Relaxed structures from a DFT study of a vacancy of O next to a vacancy of O in HfO2 (Pca21)

They can include metastable forms and reference structures, such as a clean host or a free molecule. Learned potentials proposed many of the starting structures, and made any amorphous part.

A periodic cell (Hf48O94, charge +1, net moment 1 μB), relaxed in r2SCAN:
142
Lattice="-5.2462 -10.0603 5.0588 -5.2462 5.0301 -10.1176 5.2462 -5.0301 -10.1176" pbc="T T T"
Hf -0.179 -1.178 -17.705
O -1.412 -4.825 -16.435
O -1.426 0.185 -16.436
O -0.733 -2.182 -15.886
Hf -2.435 -6.219 -15.171
Hf 0.169 -3.864 -15.17
Hf -2.459 -1.175 -15.172
O -3.843 -5.216 -13.916
O -1.22 -4.833 -13.889
O -3.845 -0.199 -13.911
O -1.222 0.193 -13.91
O -4.547 -7.896 -13.355
O -4.54 -2.867 -13.365
O 0.7 -2.863 -13.357
O -1.926 -2.165 -13.361
O -1.929 -7.191 -13.343
Hf -2.798 -8.894 -12.645
Hf -5.423 -6.223 -12.622
Hf -0.172 -6.197 -12.629
Hf -2.785 -3.85 -12.621
Hf 2.451 -3.859 -12.646
Hf -0.164 -1.169 -12.646
Hf -2.788 1.172 -12.639
O -4.042 -10.255 -11.379
O -1.414 -9.865 -11.372
O -4.033 -5.221 -11.38
O 1.218 -5.215 -11.379
O 3.847 -4.827 -11.382
O -4.028 -0.197 -11.39
O -1.392 0.202 -11.382
O -1.41 -4.83 -11.334
O -5.95 -2.167 -10.851
O -3.326 -7.891 -10.823
O -5.946 -7.199 -10.816
O -0.697 -7.185 -10.806
O -3.325 -2.861 -10.818
O 1.923 -2.861 -10.823
O -0.699 -2.159 -10.832
O -3.31 2.16 -10.818
Hf -2.459 -11.239 -10.112
Hf -5.08 -8.896 -10.109
Hf 0.161 -8.892 -10.113
Hf -2.465 -6.214 -10.103
Hf 2.798 -6.197 -10.12
Hf -5.084 -3.854 -10.119
Hf 0.177 -3.841 -10.108
Hf -2.452 -1.163 -10.121
Hf -5.073 1.172 -10.125
O -3.843 -10.257 -8.852
O 1.406 -5.22 -8.858
O -3.844 -0.195 -8.855
O -6.47 0.2 -8.865
O -1.21 0.205 -8.857
O -1.219 -9.877 -8.845
O -3.84 -5.221 -8.847
O -6.461 -4.834 -8.848
O -1.218 -4.797 -8.753
O 4.03 -4.837 -8.85
O -1.921 -12.222 -8.286
O -4.533 -7.896 -8.289
O 0.674 -7.917 -8.274
O -7.164 -7.193 -8.285
O -1.903 -7.204 -8.3
O 3.306 -7.192 -8.295
O -4.545 -2.87 -8.282
O 0.709 -2.852 -8.309
O -7.163 -2.165 -8.305
O -1.932 -2.153 -8.306
O -4.554 2.159 -8.296
Hf -0.162 -11.239 -7.589
Hf -2.778 -8.892 -7.592
Hf 2.444 -8.887 -7.592
Hf -5.414 -6.203 -7.588
Hf -0.165 -6.191 -7.631
Hf -8.033 -3.859 -7.587
Hf 2.448 -3.854 -7.586
Hf -2.807 -3.842 -7.586
Hf -5.421 -1.16 -7.596
Hf -0.176 -1.173 -7.593
Hf -2.797 1.171 -7.586
O -4.006 -10.253 -6.324
O 1.242 -10.276 -6.31
O -1.358 -9.814 -6.301
O -9.267 -5.227 -6.32
O -4.008 -5.225 -6.315
O 1.161 -5.204 -6.336
O -6.64 -4.833 -6.319
O -4.029 -0.207 -6.32
O -1.407 0.179 -6.321
O -0.694 -12.211 -5.763
O -3.249 -7.906 -5.763
O 1.81 -7.846 -5.793
O -5.915 -7.187 -5.756
O -8.559 -2.873 -5.762
O 1.932 -2.867 -5.761
O -5.935 -2.156 -5.767
O -0.731 -2.232 -5.815
O -3.333 2.161 -5.768
O -3.298 -2.901 -5.748
Hf 0.173 -13.92 -5.056
Hf -2.445 -11.231 -5.054
Hf -5.063 -8.89 -5.055
Hf -7.694 -6.202 -5.054
Hf -5.086 -3.853 -5.052
Hf -2.456 -1.175 -5.055
Hf 0.207 -8.971 -5.019
Hf -2.529 -6.181 -5.042
Hf 0.187 -3.862 -5.041
O -1.255 -4.823 -3.858
O -3.833 -10.248 -3.792
O -1.212 -9.885 -3.772
O -9.089 -5.229 -3.793
O -3.862 -5.203 -3.778
O -6.469 -4.831 -3.786
O -3.841 -0.195 -3.793
O -1.215 0.19 -3.798
O -1.893 -7.218 -3.302
O -1.926 -12.23 -3.236
O -4.53 -7.88 -3.248
O -7.172 -7.195 -3.232
O 0.698 -2.87 -3.227
O -4.555 -2.85 -3.236
O -1.921 -2.156 -3.234
Hf -0.176 -6.198 -2.556
Hf -2.79 -8.89 -2.527
Hf -5.426 -6.205 -2.519
Hf -2.803 -3.837 -2.525
Hf -0.166 -1.166 -2.522
O -4.036 -10.262 -1.262
O -1.412 -9.869 -1.253
O -4.033 -5.224 -1.258
O -1.405 -4.84 -1.296
O -3.323 -7.892 -0.72
O -5.952 -7.201 -0.707
O -3.327 -2.864 -0.701
O -0.698 -2.162 -0.706
Hf -2.456 -11.232 0.009
Hf -5.075 -8.891 0
Hf -2.453 -6.199 -0.008
O -3.839 -10.256 1.269
O -3.839 -5.224 1.27
O -4.541 -7.897 1.82

A periodic cell (Hf48O94), relaxed in r2SCAN:
142
Lattice="-5.2462 -10.0603 5.0588 -5.2462 5.0301 -10.1176 5.2462 -5.0301 -10.1176" pbc="T T T"
Hf -0.177 -1.181 -17.708
O -1.408 -4.832 -16.437
O -1.468 0.155 -16.439
O -0.682 -2.18 -15.878
Hf -2.452 -6.201 -15.169
Hf 0.177 -3.872 -15.169
Hf -2.426 -1.204 -15.152
O -3.856 -0.195 -13.999
O -3.841 -5.214 -13.911
O -1.217 -4.832 -13.891
O -1.212 0.19 -13.908
O -4.549 -7.891 -13.355
O -4.534 -2.859 -13.358
O 0.702 -2.869 -13.351
O -1.929 -7.186 -13.34
O -1.923 -2.166 -13.33
Hf -2.804 1.168 -12.671
Hf -2.799 -8.888 -12.644
Hf -5.421 -6.196 -12.647
Hf -0.173 -6.202 -12.622
Hf -2.797 -3.866 -12.624
Hf 2.454 -3.859 -12.634
Hf -0.16 -1.171 -12.64
O -4.052 -10.245 -11.38
O -1.416 -9.867 -11.379
O -4.037 -5.224 -11.373
O 3.839 -4.837 -11.374
O -4.025 -0.203 -11.424
O -1.4 0.2 -11.387
O 1.213 -5.224 -11.34
O -1.411 -4.835 -11.339
O -3.324 -7.892 -10.816
O -5.956 -7.208 -10.836
O -0.701 -7.194 -10.808
O -3.321 -2.869 -10.813
O 1.925 -2.869 -10.816
O -5.937 -2.154 -10.839
O -0.695 -2.166 -10.823
O -3.311 2.153 -10.823
Hf -2.453 -11.238 -10.114
Hf -5.083 -8.886 -10.11
Hf 0.173 -8.887 -10.105
Hf -2.458 -6.213 -10.091
Hf 2.793 -6.205 -10.098
Hf -5.077 -3.846 -10.108
Hf 0.169 -3.842 -10.089
Hf -2.454 -1.167 -10.127
Hf -5.071 1.166 -10.138
O -3.84 -10.258 -8.852
O -6.466 -4.841 -8.856
O -3.85 -0.199 -8.868
O -6.467 0.193 -8.872
O -1.227 0.206 -8.859
O -1.219 -9.873 -8.85
O -3.837 -5.221 -8.844
O 1.402 -5.25 -8.762
O -1.217 -4.808 -8.767
O 4.028 -4.833 -8.847
O -1.925 -12.228 -8.29
O -4.546 -7.894 -8.302
O 0.695 -7.912 -8.287
O -7.162 -7.199 -8.3
O -1.921 -7.19 -8.28
O 3.329 -7.205 -8.3
O -4.55 -2.878 -8.269
O 0.716 -2.826 -8.328
O -7.168 -2.168 -8.306
O -1.929 -2.156 -8.306
O -4.549 2.159 -8.303
Hf -0.167 -11.233 -7.582
Hf -2.791 -8.89 -7.589
Hf 2.443 -8.892 -7.6
Hf -5.415 -6.198 -7.589
Hf -0.169 -6.173 -7.553
Hf -8.042 -3.857 -7.588
Hf -2.766 -3.869 -7.569
Hf 2.431 -3.848 -7.565
Hf -5.421 -1.174 -7.595
Hf -0.182 -1.158 -7.603
Hf -2.798 1.173 -7.594
O -4.023 -10.262 -6.322
O 1.22 -10.246 -6.317
O -1.398 -9.849 -6.318
O -9.271 -5.226 -6.318
O -4.012 -5.225 -6.323
O -6.646 -4.832 -6.326
O -4.023 -0.21 -6.322
O -1.405 0.197 -6.323
O -0.699 -12.219 -5.76
O -3.318 -7.906 -5.774
O 1.899 -7.854 -5.806
O -5.936 -7.181 -5.762
O -8.565 -2.863 -5.765
O -5.939 -2.158 -5.761
O -0.726 -2.191 -5.814
O -3.319 2.157 -5.768
O -0.68 -7.136 -5.735
O -3.294 -2.895 -5.735
O 1.922 -2.895 -5.747
Hf 0.167 -13.92 -5.054
Hf -5.073 -8.882 -5.062
Hf 0.166 -8.875 -5.059
Hf -7.7 -6.204 -5.058
Hf -2.468 -6.181 -5.104
Hf -5.078 -3.858 -5.058
Hf 0.159 -3.86 -5.108
Hf -2.453 -1.172 -5.054
Hf -2.453 -11.228 -5.049
O -1.247 -4.825 -3.88
O -3.842 -10.236 -3.796
O -1.215 -9.852 -3.793
O -9.09 -5.227 -3.79
O -3.858 -5.224 -3.795
O -6.473 -4.827 -3.793
O -3.84 -0.201 -3.776
O -1.215 0.188 -3.794
O -1.933 -12.203 -3.224
O -4.556 -7.895 -3.231
O -7.176 -7.189 -3.233
O -1.926 -7.186 -3.228
O -4.559 -2.86 -3.232
O 0.699 -2.876 -3.201
O -1.923 -2.161 -3.234
Hf -0.189 -6.194 -2.577
Hf -2.793 -8.876 -2.529
Hf -5.419 -6.197 -2.529
Hf -2.805 -3.855 -2.547
Hf -0.169 -1.181 -2.521
O -4.032 -10.269 -1.26
O -1.408 -9.864 -1.261
O -4.027 -5.223 -1.264
O -1.399 -4.829 -1.304
O -3.321 -7.902 -0.7
O -5.942 -7.192 -0.701
O -3.32 -2.866 -0.709
O -0.7 -2.158 -0.693
Hf -2.455 -11.231 -0.002
Hf -5.078 -8.891 0.002
Hf -2.447 -6.199 -0.018
O -3.839 -10.261 1.268
O -3.84 -5.241 1.263
O -4.552 -7.904 1.831

A periodic cell (Hf48O94, charge -2), relaxed in r2SCAN:
142
Lattice="-5.2462 -10.0603 5.0588 -5.2462 5.0301 -10.1176 5.2462 -5.0301 -10.1176" pbc="T T T"
Hf 0.012 -1.16 -17.558
O -1.405 -4.824 -16.424
O -1.395 0.186 -16.424
O -3.293 -2.859 -15.872
O -0.61 -2.112 -15.766
Hf -2.449 -6.207 -15.158
Hf -2.454 -1.158 -15.171
Hf 0.181 -3.849 -15.084
O -3.829 -5.2 -13.9
O -1.232 -4.841 -13.874
O -3.853 -0.2 -13.918
O -1.252 0.21 -13.905
O -4.53 -7.859 -13.394
O -1.941 -7.209 -13.339
O -4.553 -2.86 -13.336
O 0.65 -2.893 -13.259
O -1.95 -2.158 -13.35
Hf -5.409 -6.196 -12.66
Hf 2.439 -3.873 -12.697
Hf -2.801 1.177 -12.66
Hf -2.825 -8.931 -12.58
Hf -0.186 -6.226 -12.627
Hf -2.795 -3.847 -12.616
Hf -0.211 -1.163 -12.635
O -1.435 -9.913 -11.357
O -4.034 -5.23 -11.368
O 1.213 -5.238 -11.367
O -1.417 -4.855 -11.363
O 3.836 -4.847 -11.381
O -4.031 -0.178 -11.392
O -1.425 0.206 -11.39
O -3.338 2.191 -10.873
O -3.328 -7.925 -10.794
O -5.949 -7.173 -10.848
O -0.713 -7.218 -10.804
O -3.328 -2.859 -10.797
O 1.936 -2.871 -10.819
O -5.967 -2.172 -10.827
O -0.714 -2.185 -10.842
Hf -5.108 -8.891 -10.166
Hf -2.55 -11.334 -10.115
Hf 0.151 -8.912 -10.103
Hf -2.455 -6.212 -10.102
Hf 2.837 -6.22 -10.072
Hf 0.183 -3.859 -10.133
Hf -5.074 -3.842 -10.105
Hf -2.454 -1.132 -10.059
Hf -5.022 1.157 -10.059
O -3.899 -10.273 -8.924
O -6.473 -4.833 -8.866
O -1.207 -4.849 -8.851
O -3.898 -0.277 -8.864
O -1.093 0.066 -8.924
O -1.229 -9.872 -8.843
O -3.835 -5.224 -8.848
O 1.42 -5.24 -8.844
O 4.058 -4.824 -8.834
O -6.482 0.206 -8.845
O -4.533 -7.891 -8.297
O 0.7 -7.899 -8.283
O -7.174 -7.184 -8.317
O -1.92 -7.202 -8.282
O -4.574 -2.887 -8.258
O 0.719 -2.882 -8.31
O -7.162 -2.157 -8.298
O -1.92 -2.199 -8.284
O -4.502 2.128 -8.264
O -1.93 -12.206 -8.23
O 3.366 -7.192 -8.246
Hf -0.179 -11.224 -7.575
Hf -2.814 -8.907 -7.619
Hf 2.473 -8.872 -7.585
Hf -5.409 -6.203 -7.609
Hf -0.163 -6.203 -7.589
Hf -2.803 -3.857 -7.578
Hf 2.481 -3.878 -7.603
Hf -8.049 -3.84 -7.6
Hf -0.164 -1.191 -7.605
Hf -5.38 -1.117 -7.58
Hf -2.783 1.564 -7.203
O -4.041 -10.252 -6.346
O 1.215 -10.244 -6.31
O -1.41 -9.853 -6.318
O -9.282 -5.211 -6.321
O -4.032 -5.219 -6.314
O 1.224 -5.221 -6.328
O -6.646 -4.808 -6.339
O -1.411 -4.838 -6.32
O -4.019 -0.065 -6.311
O -1.382 0.156 -6.349
O -0.68 -12.22 -5.753
O -3.301 -7.9 -5.781
O -5.929 -7.191 -5.84
O -0.675 -7.178 -5.753
O -8.563 -2.852 -5.799
O 1.932 -2.871 -5.775
O -3.334 -2.832 -5.769
O -0.709 -2.174 -5.76
O -5.922 -2.132 -5.734
Hf -2.449 -11.241 -5.07
Hf -5.09 -8.879 -5.054
Hf 0.181 -8.881 -5.053
Hf -7.679 -6.201 -5.095
Hf -2.456 -6.211 -5.06
Hf 0.164 -3.855 -5.068
Hf -5.078 -3.844 -5.054
Hf -2.46 -1.128 -5.073
Hf 0.164 -13.924 -5.039
O -3.783 -10.242 -3.802
O -1.194 -9.861 -3.796
O -9.055 -5.242 -3.756
O -3.834 -5.228 -3.789
O -6.459 -4.844 -3.803
O -1.217 -4.829 -3.789
O -3.892 -0.289 -3.758
O -1.21 0.167 -3.789
O -7.052 -7.281 -3.455
O -4.516 -7.882 -3.26
O 0.695 -2.862 -3.263
O -1.919 -12.22 -3.237
O -1.915 -7.193 -3.245
O -4.568 -2.907 -3.2
O -1.935 -2.174 -3.231
Hf -5.452 -6.198 -2.567
Hf -2.784 -8.883 -2.543
Hf -0.174 -6.188 -2.521
Hf -2.798 -3.853 -2.51
Hf -0.179 -1.192 -2.507
O -4.019 -10.266 -1.274
O -1.411 -9.846 -1.267
O -1.425 -4.855 -1.255
O -4.075 -5.258 -1.249
O -6.18 -7.379 -0.894
O -3.384 -7.877 -0.723
O -3.32 -2.884 -0.677
O -0.693 -2.191 -0.701
Hf -2.451 -11.23 -0.012
Hf -5.087 -8.934 -0.024
Hf -2.464 -6.203 0.012
O -3.85 -10.253 1.257
O -3.846 -5.223 1.274
O -4.564 -7.877 1.766

A periodic cell (Hf48O94, charge -4), relaxed in r2SCAN:
142
Lattice="-5.2462 -10.0603 5.0588 -5.2462 5.0301 -10.1176 5.2462 -5.0301 -10.1176" pbc="T T T"
Hf -0.2 -1.358 -17.731
O -1.409 -4.874 -16.43
O -1.356 0.316 -16.396
O -3.277 -2.919 -15.805
O -0.653 -2.105 -15.755
Hf 0.174 -3.866 -15.251
Hf -2.417 -1.148 -15.262
Hf -2.478 -6.199 -15.178
O -3.851 -0.19 -13.979
O -3.834 -5.222 -13.88
O -1.22 -4.814 -13.927
O -1.214 0.193 -13.9
O -1.928 -7.187 -13.361
O 0.712 -2.86 -13.368
O -4.548 -7.858 -13.331
O -4.566 -2.877 -13.319
O -1.939 -2.144 -13.331
Hf -0.17 -6.174 -12.668
Hf -0.182 -1.188 -12.658
Hf -2.843 1.116 -12.652
Hf -2.776 -8.875 -12.611
Hf -5.423 -6.205 -12.624
Hf 2.441 -3.871 -12.644
Hf -2.799 -3.826 -12.643
O 1.149 -5.144 -11.466
O -3.937 -0.324 -11.456
O -3.98 -10.275 -11.366
O -4.042 -5.225 -11.361
O -1.437 -4.839 -11.39
O -1.383 0.221 -11.382
O -1.395 -9.847 -11.345
O 3.844 -4.884 -11.348
O -3.384 2.124 -10.883
O -3.326 -7.879 -10.801
O -5.92 -7.164 -10.78
O -0.701 -7.174 -10.819
O -3.3 -2.901 -10.771
O 1.929 -2.855 -10.83
O -5.952 -2.215 -10.81
O -0.711 -2.151 -10.83
Hf -2.446 -11.218 -10.105
Hf -5.071 -8.92 -10.132
Hf 0.186 -8.865 -10.08
Hf -2.46 -6.184 -10.115
Hf -5.08 -3.866 -10.097
Hf 0.174 -3.864 -10.145
Hf -2.489 -1.123 -10.136
Hf 3.002 -6.309 -9.987
Hf -5.124 1.563 -9.734
O 1.396 -5.238 -8.929
O -1.224 -4.817 -8.863
O -3.86 -0.065 -8.867
O -6.49 0.154 -8.906
O -1.214 0.195 -8.865
O -3.833 -10.242 -8.84
O -1.21 -9.848 -8.822
O -3.836 -5.23 -8.817
O -6.453 -4.847 -8.818
O 4.024 -4.822 -8.809
O -1.921 -12.21 -8.265
O -4.546 -7.893 -8.256
O 0.804 -7.848 -8.279
O -7.176 -7.215 -8.282
O -1.891 -7.206 -8.308
O 0.703 -2.87 -8.321
O -4.544 -2.833 -8.301
O -7.166 -2.196 -8.274
O -1.952 -2.139 -8.283
Hf -0.132 -11.212 -7.574
Hf -2.797 -8.884 -7.574
Hf 2.645 -8.697 -7.58
Hf -0.153 -6.189 -7.624
Hf 2.475 -3.933 -7.62
Hf -2.808 -3.842 -7.583
Hf -0.165 -1.177 -7.614
Hf -5.434 -1.135 -7.616
Hf -2.832 1.209 -7.551
Hf -5.461 -6.226 -7.531
Hf -8.035 -3.884 -7.549
O 1.208 -5.205 -6.366
O -4.02 -10.258 -6.322
O 1.209 -10.277 -6.276
O -1.402 -9.859 -6.305
O -9.33 -5.259 -6.32
O -4.053 -5.228 -6.292
O -6.697 -4.861 -6.276
O -1.413 -4.842 -6.342
O -3.991 -0.27 -6.337
O -1.376 0.211 -6.33
O -0.693 -12.24 -5.756
O -3.32 -7.879 -5.767
O -0.67 -7.191 -5.795
O -8.584 -2.871 -5.769
O -3.328 -2.887 -5.772
O 1.93 -2.859 -5.809
O -5.95 -2.177 -5.765
O -0.701 -2.171 -5.824
O -5.984 -7.209 -5.715
O -3.283 2.145 -5.731
Hf -2.43 -11.247 -5.053
Hf -5.079 -8.893 -5.065
Hf 0.178 -3.856 -5.089
Hf -2.455 -1.169 -5.113
Hf 0.171 -13.951 -5.025
Hf 0.192 -8.883 -5.047
Hf -2.435 -6.188 -5.042
Hf -5.094 -3.862 -5.028
Hf -7.833 -6.305 -4.937
O -3.828 -10.248 -3.799
O -1.206 -9.882 -3.783
O -3.79 -5.204 -3.753
O -9.029 -5.081 -3.777
O -1.187 -4.823 -3.808
O -3.839 -0.189 -3.84
O -1.225 0.21 -3.797
O -6.426 -4.844 -3.748
O -1.941 -2.165 -3.373
O -1.911 -7.237 -3.295
O 0.735 -2.831 -3.342
O -1.926 -12.238 -3.234
O -4.549 -7.888 -3.239
O -7.159 -7.18 -3.152
O -4.546 -2.855 -3.21
Hf -0.196 -1.193 -2.574
Hf -2.787 -8.89 -2.532
Hf -5.382 -6.177 -2.507
Hf -0.174 -6.18 -2.483
Hf -2.735 -3.799 -2.468
O -4.034 -10.263 -1.271
O -1.549 -5.029 -1.348
O -1.431 -9.873 -1.244
O -4.081 -5.189 -1.225
O -0.868 -2.412 -1.072
O -3.338 -7.89 -0.744
O -5.931 -7.179 -0.679
O -3.332 -2.851 -0.648
Hf -2.453 -11.269 0.016
Hf -5.07 -8.886 -0.006
Hf -2.493 -6.199 0.031
O -3.828 -10.236 1.257
O -3.832 -5.187 1.298
O -4.536 -7.881 1.809
